Relaxed structures from a DFT study of interstitial F at the prismatic ⟨a⟩ edge dislocation in Ti (P63/mmc)

They can include metastable forms and reference structures, such as a clean host or a free molecule. Learned potentials proposed many of the starting structures, and made any amorphous part.

The defect in the dipole's cell (FTi648), relaxed in PBEsol with the first 430 atoms held:
649
Lattice="39.0903 0 0 1.3669 30.2865 0 0 0 9.1859" pbc="T T T"
Ti 26.39 1.419 0.001
Ti 23.411 1.481 0.001
Ti 20.424 1.571 0.001
Ti 2.349 1.72 0.001
Ti 17.387 1.731 0.001
Ti 5.351 1.794 0.001
Ti 8.366 1.8 0.001
Ti 11.387 1.804 0.001
Ti 14.396 1.802 0.001
Ti 24.913 3.932 0.001
Ti 27.893 3.876 0.001
Ti 30.874 3.868 0.001
Ti 33.861 3.909 0.001
Ti 21.937 4.013 0.001
Ti 36.849 3.979 0.001
Ti 0.764 4.079 0.001
Ti 18.945 4.115 0.001
Ti 3.854 4.269 0.001
Ti 6.862 4.295 0.001
Ti 9.87 4.295 0.001
Ti 12.877 4.305 0.001
Ti 15.878 4.289 0.001
Ti 26.432 6.398 0.001
Ti 29.382 6.362 0.001
Ti 32.337 6.375 0.001
Ti 35.302 6.436 0.001
Ti 23.477 6.478 0.001
Ti 38.282 6.525 0.001
Ti 2.228 6.642 0.002
Ti 20.506 6.574 0.001
Ti 17.483 6.685 0.001
Ti 5.391 6.898 0.001
Ti 8.375 6.884 0.002
Ti 11.351 6.891 0.001
Ti 14.333 6.92 0.001
Ti 27.943 8.894 0.002
Ti 30.827 8.877 0.002
Ti 33.71 8.913 0.002
Ti 25.071 8.961 0.001
Ti 36.578 9 0.001
Ti 22.211 9.059 0.001
Ti 39.423 9.109 0.001
Ti 19.377 9.171 0.001
Ti 3.113 9.296 0.001
Ti 16.602 9.344 0.001
Ti 5.839 9.607 0.001
Ti 8.523 9.632 0
Ti 11.192 9.638 0.001
Ti 13.875 9.627 0
Ti 29.385 11.42 0.002
Ti 32.224 11.43 0.001
Ti 26.554 11.479 0.002
Ti 23.729 11.575 0.001
Ti 20.923 11.703 0.001
Ti 1.561 11.802 0.001
Ti 18.141 11.864 0.001
Ti 4.327 12.024 0.001
Ti 15.372 12.058 0
Ti 7.117 12.158 0
Ti 9.85 12.176 0
Ti 12.583 12.172 0
Ti 27.993 14.013 0.002
Ti 25.189 14.102 0.001
Ti 22.401 14.231 0.001
Ti 19.621 14.385 0.001
Ti 16.836 14.532 0
Ti 5.649 14.619 0
Ti 14.035 14.642 0
Ti 8.451 14.713 0
Ti 11.234 14.721 0
Ti 23.858 16.759 0.001
Ti 21.082 16.904 0.001
Ti 18.288 17.035 0.001
Ti 15.478 17.134 0
Ti 7.008 17.199 0
Ti 12.66 17.216 0
Ti 9.834 17.254 0
Ti 22.557 19.407 0.001
Ti 19.756 19.527 0.001
Ti 16.933 19.626 0.001
Ti 8.393 19.742 0
Ti 14.098 19.705 0
Ti 11.25 19.751 0
Ti 24.06 21.888 0.001
Ti 21.252 21.999 0.001
Ti 18.423 22.095 0.001
Ti 9.806 22.24 0
Ti 12.693 22.23 0
Ti 15.567 22.177 0
Ti 23.085 24.453 0.001
Ti 17.145 24.63 0.001
Ti 20.098 24.551 0.001
Ti 8.299 24.703 0.001
Ti 11.252 24.716 0.001
Ti 14.201 24.69 0
Ti 24.738 26.79 0.001
Ti 21.702 26.948 0.001
Ti 15.732 27.129 0.001
Ti 18.709 27.059 0.001
Ti 9.754 27.17 0.001
Ti 12.748 27.167 0.001
Ti 23.264 29.322 0.001
Ti 26.247 29.258 0.001
Ti 20.234 29.476 0.001
Ti 8.236 29.614 0.001
Ti 11.249 29.623 0.001
Ti 14.257 29.614 0.001
Ti 17.243 29.571 0.001
Ti 24.876 0.684 2.297
Ti 21.884 0.766 2.297
Ti 18.854 0.921 2.297
Ti 3.864 1.004 2.298
Ti 6.856 1.041 2.298
Ti 9.875 1.048 2.298
Ti 12.889 1.037 2.298
Ti 15.872 0.995 2.297
Ti 26.385 3.129 2.298
Ti 29.379 3.104 2.298
Ti 23.403 3.187 2.298
Ti 20.412 3.292 2.297
Ti 38.373 3.281 2.298
Ti 2.346 3.454 2.298
Ti 5.339 3.489 2.298
Ti 8.357 3.471 2.298
Ti 11.383 3.473 2.298
Ti 14.395 3.491 2.297
Ti 17.376 3.454 2.297
Ti 24.949 5.619 2.298
Ti 27.9 5.572 2.298
Ti 30.854 5.567 2.298
Ti 33.814 5.604 2.298
Ti 22 5.694 2.297
Ti 36.776 5.669 2.298
Ti 0.678 5.772 2.298
Ti 19.022 5.796 2.297
Ti 3.771 5.925 2.298
Ti 6.843 5.861 2.298
Ti 9.865 5.852 2.298
Ti 12.887 5.869 2.298
Ti 15.95 5.94 2.297
Ti 29.377 8.042 2.298
Ti 23.627 8.146 2.298
Ti 26.494 8.072 2.298
Ti 32.266 8.056 2.298
Ti 35.148 8.111 2.298
Ti 20.787 8.239 2.297
Ti 38.002 8.199 2.298
Ti 1.756 8.311 2.298
Ti 7.156 8.42 2.299
Ti 9.861 8.409 2.297
Ti 12.566 8.43 2.298
Ti 17.958 8.35 2.297
Ti 4.507 8.522 2.297
Ti 15.214 8.545 2.297
Ti 27.948 10.547 2.298
Ti 30.805 10.533 2.298
Ti 25.107 10.613 2.298
Ti 33.66 10.571 2.298
Ti 22.278 10.708 2.297
Ti 36.501 10.655 2.298
Ti 19.467 10.822 2.297
Ti 39.325 10.765 2.298
Ti 3.027 10.933 2.298
Ti 8.491 11.031 2.296
Ti 11.216 11.036 2.297
Ti 16.682 10.976 2.297
Ti 5.783 11.106 2.297
Ti 13.925 11.126 2.296
Ti 29.373 13.038 2.298
Ti 26.55 13.103 2.298
Ti 23.738 13.198 2.298
Ti 20.94 13.322 2.297
Ti 18.159 13.468 2.297
Ti 4.312 13.583 2.297
Ti 15.382 13.616 2.296
Ti 7.101 13.678 2.296
Ti 9.845 13.676 2.296
Ti 12.59 13.691 2.296
Ti 25.184 15.696 2.298
Ti 22.398 15.835 2.297
Ti 19.62 15.993 2.297
Ti 16.836 16.133 2.297
Ti 14.029 16.231 2.296
Ti 8.444 16.283 2.297
Ti 11.225 16.29 2.296
Ti 23.875 18.347 2.297
Ti 21.103 18.517 2.297
Ti 18.306 18.656 2.297
Ti 12.653 18.835 2.297
Ti 15.484 18.76 2.297
Ti 9.82 18.866 2.297
Ti 22.653 21.05 2.297
Ti 19.839 21.173 2.297
Ti 16.987 21.277 2.297
Ti 8.358 21.395 2.297
Ti 11.242 21.402 2.297
Ti 14.12 21.357 2.297
Ti 21.61 23.662 2.297
Ti 15.668 23.847 2.297
Ti 18.626 23.76 2.297
Ti 9.772 23.919 2.297
Ti 12.721 23.905 2.297
Ti 23.175 26.125 2.297
Ti 20.179 26.227 2.297
Ti 17.201 26.312 2.297
Ti 8.265 26.399 2.297
Ti 11.247 26.414 2.297
Ti 14.226 26.38 2.297
Ti 24.735 28.515 2.297
Ti 21.695 28.668 2.297
Ti 6.75 28.849 2.297
Ti 15.731 28.833 2.297
Ti 18.706 28.764 2.297
Ti 9.744 28.885 2.297
Ti 12.745 28.879 2.297
Ti 26.39 1.419 4.594
Ti 23.411 1.481 4.594
Ti 20.424 1.571 4.594
Ti 2.349 1.72 4.594
Ti 17.387 1.73 4.594
Ti 5.351 1.794 4.594
Ti 8.366 1.8 4.594
Ti 11.387 1.803 4.594
Ti 14.396 1.802 4.594
Ti 24.913 3.932 4.594
Ti 27.893 3.875 4.594
Ti 30.874 3.868 4.594
Ti 33.861 3.909 4.594
Ti 21.937 4.013 4.594
Ti 36.849 3.979 4.594
Ti 0.764 4.079 4.594
Ti 18.945 4.115 4.594
Ti 3.854 4.269 4.594
Ti 6.862 4.295 4.594
Ti 9.87 4.295 4.594
Ti 12.877 4.305 4.594
Ti 15.878 4.289 4.594
Ti 26.432 6.398 4.594
Ti 29.382 6.362 4.594
Ti 32.337 6.375 4.594
Ti 35.302 6.436 4.594
Ti 23.477 6.478 4.594
Ti 38.282 6.525 4.594
Ti 2.228 6.642 4.595
Ti 20.506 6.574 4.594
Ti 17.483 6.685 4.594
Ti 5.39 6.898 4.594
Ti 8.375 6.884 4.595
Ti 11.351 6.89 4.594
Ti 14.332 6.92 4.594
Ti 27.943 8.894 4.594
Ti 30.827 8.877 4.595
Ti 33.71 8.913 4.595
Ti 25.071 8.961 4.594
Ti 36.578 9 4.594
Ti 22.211 9.059 4.594
Ti 39.423 9.109 4.594
Ti 19.377 9.171 4.594
Ti 3.113 9.296 4.594
Ti 16.602 9.344 4.594
Ti 5.839 9.607 4.594
Ti 8.523 9.632 4.593
Ti 11.192 9.638 4.594
Ti 13.875 9.628 4.593
Ti 29.385 11.419 4.595
Ti 32.224 11.43 4.594
Ti 26.554 11.479 4.594
Ti 23.729 11.575 4.594
Ti 20.923 11.703 4.594
Ti 1.561 11.802 4.594
Ti 18.142 11.864 4.594
Ti 4.327 12.024 4.593
Ti 15.372 12.058 4.593
Ti 7.117 12.158 4.593
Ti 9.85 12.176 4.593
Ti 12.583 12.172 4.593
Ti 27.993 14.013 4.594
Ti 25.189 14.102 4.594
Ti 22.401 14.23 4.594
Ti 19.621 14.385 4.594
Ti 16.836 14.532 4.593
Ti 5.649 14.619 4.593
Ti 14.035 14.642 4.593
Ti 8.451 14.714 4.593
Ti 11.234 14.721 4.593
Ti 23.858 16.759 4.594
Ti 21.082 16.904 4.594
Ti 18.288 17.035 4.594
Ti 15.478 17.134 4.593
Ti 7.008 17.199 4.593
Ti 12.66 17.216 4.593
Ti 9.834 17.254 4.593
Ti 22.557 19.407 4.594
Ti 19.756 19.527 4.594
Ti 16.933 19.626 4.593
Ti 8.393 19.742 4.593
Ti 14.098 19.705 4.593
Ti 11.25 19.751 4.593
Ti 24.06 21.888 4.594
Ti 21.252 21.999 4.594
Ti 18.423 22.095 4.593
Ti 9.806 22.24 4.593
Ti 12.693 22.23 4.593
Ti 15.567 22.177 4.593
Ti 23.085 24.453 4.594
Ti 17.145 24.63 4.593
Ti 20.098 24.551 4.594
Ti 8.299 24.703 4.593
Ti 11.252 24.716 4.593
Ti 14.201 24.69 4.593
Ti 24.738 26.79 4.594
Ti 21.702 26.948 4.594
Ti 15.732 27.129 4.594
Ti 18.709 27.059 4.594
Ti 9.754 27.17 4.594
Ti 12.748 27.167 4.594
Ti 23.264 29.322 4.594
Ti 26.247 29.258 4.594
Ti 20.234 29.476 4.594
Ti 8.236 29.614 4.594
Ti 11.249 29.623 4.594
Ti 14.257 29.615 4.594
Ti 17.243 29.571 4.594
Ti 24.876 0.684 6.89
Ti 21.884 0.766 6.89
Ti 18.854 0.92 6.89
Ti 3.864 1.004 6.89
Ti 6.856 1.041 6.891
Ti 9.875 1.048 6.891
Ti 12.889 1.037 6.89
Ti 15.872 0.995 6.89
Ti 26.385 3.129 6.891
Ti 29.379 3.104 6.891
Ti 23.403 3.187 6.89
Ti 20.412 3.292 6.89
Ti 38.373 3.281 6.891
Ti 2.346 3.454 6.891
Ti 5.339 3.489 6.891
Ti 8.357 3.471 6.891
Ti 11.383 3.473 6.891
Ti 14.395 3.491 6.89
Ti 17.376 3.454 6.89
Ti 24.949 5.619 6.891
Ti 27.901 5.572 6.891
Ti 30.854 5.567 6.891
Ti 33.814 5.604 6.891
Ti 22 5.694 6.89
Ti 36.776 5.669 6.891
Ti 0.678 5.773 6.891
Ti 19.022 5.796 6.89
Ti 3.771 5.925 6.891
Ti 6.843 5.861 6.89
Ti 9.865 5.852 6.891
Ti 12.887 5.869 6.891
Ti 15.95 5.94 6.89
Ti 29.377 8.042 6.891
Ti 23.627 8.146 6.891
Ti 26.494 8.072 6.891
Ti 32.266 8.056 6.891
Ti 35.148 8.111 6.891
Ti 20.787 8.239 6.89
Ti 38.002 8.199 6.891
Ti 1.756 8.311 6.891
Ti 7.156 8.42 6.893
Ti 9.861 8.409 6.89
Ti 12.566 8.43 6.89
Ti 17.958 8.35 6.89
Ti 4.507 8.522 6.89
Ti 15.214 8.545 6.89
Ti 27.948 10.547 6.891
Ti 30.805 10.533 6.891
Ti 25.107 10.613 6.891
Ti 33.66 10.571 6.891
Ti 22.278 10.708 6.89
Ti 36.501 10.655 6.891
Ti 19.467 10.822 6.89
Ti 39.325 10.765 6.891
Ti 3.027 10.933 6.891
Ti 8.491 11.031 6.889
Ti 11.216 11.037 6.89
Ti 16.682 10.977 6.89
Ti 5.783 11.106 6.89
Ti 13.925 11.126 6.889
Ti 29.373 13.038 6.891
Ti 26.55 13.103 6.891
Ti 23.738 13.198 6.891
Ti 20.94 13.322 6.89
Ti 18.159 13.468 6.89
Ti 4.312 13.583 6.89
Ti 15.382 13.616 6.889
Ti 7.101 13.678 6.889
Ti 9.845 13.676 6.89
Ti 12.59 13.691 6.889
Ti 25.184 15.696 6.891
Ti 22.398 15.835 6.89
Ti 19.62 15.993 6.89
Ti 16.835 16.133 6.89
Ti 14.029 16.231 6.89
Ti 8.444 16.283 6.89
Ti 11.226 16.29 6.89
Ti 23.875 18.347 6.89
Ti 21.103 18.517 6.89
Ti 18.306 18.656 6.89
Ti 12.653 18.835 6.89
Ti 15.484 18.76 6.89
Ti 9.82 18.866 6.89
Ti 22.653 21.05 6.89
Ti 19.839 21.173 6.89
Ti 16.987 21.277 6.89
Ti 8.358 21.395 6.89
Ti 11.242 21.402 6.89
Ti 14.12 21.357 6.89
Ti 21.61 23.662 6.89
Ti 15.668 23.847 6.89
Ti 18.626 23.76 6.89
Ti 9.772 23.919 6.89
Ti 12.721 23.905 6.89
Ti 23.175 26.124 6.89
Ti 20.179 26.227 6.89
Ti 17.201 26.312 6.89
Ti 8.265 26.399 6.89
Ti 11.247 26.414 6.89
Ti 14.226 26.38 6.89
Ti 24.735 28.515 6.89
Ti 21.695 28.668 6.89
Ti 6.75 28.849 6.89
Ti 15.731 28.832 6.89
Ti 18.706 28.764 6.89
Ti 9.744 28.885 6.89
Ti 12.745 28.879 6.89
Ti 29.381 1.391 0.002
Ti 35.376 1.456 0.003
Ti 38.375 1.548 0
Ti 35.055 11.505 0.001
Ti 37.87 11.623 0.002
Ti 30.788 13.965 0.002
Ti 33.587 14.024 0
Ti 36.387 14.136 0.001
Ti 39.165 14.306 0.001
Ti 2.849 14.489 0.003
Ti 26.633 16.627 0.002
Ti 29.41 16.563 0.003
Ti 32.138 16.555 0.005
Ti 37.692 16.802 0.006
Ti 1.382 16.987 -0.001
Ti 4.192 17.099 -0.001
Ti 28.065 19.149 0.003
Ti 33.471 19.112 0.001
Ti 30.773 19.232 0.01
Ti 25.327 19.261 0.001
Ti 2.712 19.58 0.008
Ti 5.548 19.677 0.001
Ti 26.775 21.734 0.003
Ti 34.747 21.751 0.042
Ti 29.412 21.851 0.013
Ti 32.093 21.865 0.007
Ti 37.475 21.932 0.033
Ti 1.222 22.046 0.015
Ti 6.921 22.208 0.003
Ti 35.244 24.385 0
Ti 2.412 24.579 0.012
Ti 5.352 24.655 0.003
Ti 36.812 26.73 0.03
Ti 27.723 26.785 0
Ti 30.74 26.81 0
Ti 6.768 27.139 0.002
Ti 29.239 29.232 0
Ti 32.261 29.237 0.003
Ti 35.262 29.239 0.004
Ti 2.25 29.496 0.003
Ti 5.246 29.576 0
Ti 36.989 23.767 2.075
Ti 33.624 23.327 2.232
Ti 27.873 0.655 2.3
Ti 30.89 0.663 2.299
Ti 33.891 0.686 2.295
Ti 36.9 0.766 2.298
Ti 0.874 0.945 2.297
Ti 32.377 3.125 2.299
Ti 35.369 3.178 2.296
Ti 32.21 13.051 2.298
Ti 35.034 13.132 2.298
Ti 37.845 13.245 2.297
Ti 1.54 13.406 2.299
Ti 30.778 15.536 2.301
Ti 27.978 15.593 2.299
Ti 33.587 15.615 2.296
Ti 36.38 15.728 2.303
Ti 39.164 15.908 2.296
Ti 2.841 16.095 2.299
Ti 5.641 16.207 2.298
Ti 29.405 18.078 2.298
Ti 32.134 18.077 2.299
Ti 26.636 18.166 2.297
Ti 34.918 18.187 2.287
Ti 37.669 18.42 2.276
Ti 1.342 18.601 2.303
Ti 4.161 18.725 2.298
Ti 6.989 18.819 2.297
Ti 28.107 20.615 2.297
Ti 30.76 20.624 2.308
Ti 33.411 20.585 2.275
Ti 25.401 20.857 2.297
Ti 36.098 20.923 2.264
Ti 38.883 21.086 2.292
Ti 2.625 21.241 2.301
Ti 5.481 21.332 2.299
Ti 27.778 23.346 2.297
Ti 30.75 23.386 2.29
Ti 24.649 23.552 2.298
Ti 39.926 23.718 2.288
Ti 3.858 23.799 2.296
Ti 6.822 23.885 2.297
Ti 26.244 25.972 2.297
Ti 29.245 25.975 2.298
Ti 32.25 25.978 2.295
Ti 35.224 26.014 2.281
Ti 38.441 26.18 2.282
Ti 2.307 26.275 2.291
Ti 5.276 26.344 2.297
Ti 27.731 28.469 2.297
Ti 30.749 28.475 2.299
Ti 33.765 28.478 2.307
Ti 36.793 28.535 2.283
Ti 39.86 28.711 2.296
Ti 3.769 28.787 2.297
F 35.878 22.674 3.458
Ti 29.384 1.389 4.593
Ti 32.387 1.405 4.596
Ti 35.373 1.467 4.591
Ti 38.377 1.547 4.593
Ti 35.055 11.506 4.594
Ti 37.87 11.625 4.593
Ti 30.788 13.964 4.594
Ti 33.588 14.029 4.593
Ti 36.389 14.136 4.595
Ti 39.16 14.312 4.592
Ti 2.849 14.492 4.591
Ti 26.63 16.625 4.594
Ti 29.407 16.565 4.596
Ti 32.143 16.56 4.596
Ti 34.926 16.648 4.594
Ti 37.696 16.828 4.585
Ti 1.377 16.989 4.597
Ti 4.189 17.103 4.596
Ti 28.064 19.142 4.593
Ti 33.455 19.137 4.612
Ti 30.761 19.205 4.602
Ti 25.327 19.261 4.596
Ti 36.222 19.292 4.594
Ti 38.97 19.503 4.62
Ti 2.714 19.583 4.589
Ti 5.547 19.677 4.593
Ti 26.774 21.731 4.587
Ti 29.411 21.843 4.612
Ti 32.085 21.837 4.571
Ti 1.21 22.038 4.607
Ti 4.049 22.138 4.6
Ti 6.92 22.209 4.591
Ti 26.2 24.34 4.594
Ti 29.255 24.412 4.588
Ti 32.319 24.408 4.596
Ti 2.401 24.585 4.58
Ti 5.35 24.655 4.589
Ti 27.728 26.783 4.593
Ti 30.771 26.795 4.596
Ti 33.808 26.775 4.611
Ti 36.792 26.804 4.596
Ti 39.889 26.991 4.592
Ti 3.781 27.079 4.598
Ti 6.767 27.139 4.591
Ti 29.242 29.222 4.594
Ti 32.265 29.23 4.592
Ti 35.287 29.254 4.591
Ti 38.267 29.308 4.599
Ti 2.25 29.497 4.588
Ti 5.246 29.574 4.594
Ti 37.498 22.006 4.666
Ti 35.428 24.394 4.668
Ti 38.532 24.513 4.651
Ti 34.631 21.679 4.801
Ti 27.872 0.657 6.889
Ti 30.883 0.664 6.89
Ti 33.899 0.688 6.893
Ti 36.897 0.776 6.889
Ti 0.873 0.942 6.89
Ti 32.376 3.128 6.889
Ti 35.366 3.178 6.892
Ti 32.21 13.05 6.89
Ti 35.033 13.134 6.89
Ti 37.846 13.243 6.891
Ti 1.542 13.405 6.889
Ti 30.777 15.534 6.891
Ti 27.977 15.591 6.892
Ti 33.584 15.615 6.892
Ti 36.386 15.732 6.888
Ti 39.159 15.903 6.89
Ti 2.843 16.085 6.89
Ti 5.644 16.206 6.889
Ti 29.401 18.076 6.897
Ti 32.127 18.074 6.899
Ti 26.636 18.164 6.892
Ti 34.913 18.207 6.875
Ti 37.678 18.375 6.891
Ti 1.363 18.6 6.885
Ti 4.163 18.728 6.891
Ti 6.99 18.816 6.89
Ti 28.098 20.607 6.89
Ti 30.743 20.618 6.905
Ti 33.385 20.606 6.95
Ti 25.402 20.863 6.891
Ti 36.154 20.894 6.893
Ti 38.891 21.133 6.916
Ti 2.63 21.219 6.896
Ti 5.492 21.33 6.89
Ti 27.787 23.339 6.881
Ti 30.756 23.389 6.871
Ti 33.742 23.367 6.873
Ti 24.644 23.554 6.888
Ti 36.886 23.634 6.902
Ti 40.018 23.692 6.879
Ti 3.867 23.814 6.888
Ti 6.82 23.883 6.89
Ti 26.246 25.972 6.889
Ti 29.247 25.975 6.886
Ti 32.261 25.985 6.893
Ti 35.269 26.034 6.903
Ti 38.395 26.226 6.88
Ti 2.288 26.253 6.889
Ti 5.287 26.344 6.889
Ti 27.732 28.468 6.89
Ti 30.753 28.477 6.89
Ti 33.762 28.499 6.881
Ti 36.776 28.531 6.905
Ti 39.877 28.719 6.884
Ti 3.762 28.791 6.889
Ti 38.583 24.513 9.119
Ti 32.384 1.412 9.184
Ti 34.931 16.644 9.178
Ti 36.21 19.301 9.17
Ti 38.993 19.458 9.179
Ti 4.056 22.135 9.182
Ti 26.194 24.338 9.184
Ti 29.231 24.414 9.177
Ti 32.236 24.425 9.18
Ti 33.761 26.819 9.182
Ti 39.892 27.001 9.174
Ti 3.788 27.082 9.179
Ti 38.279 29.308 9.18
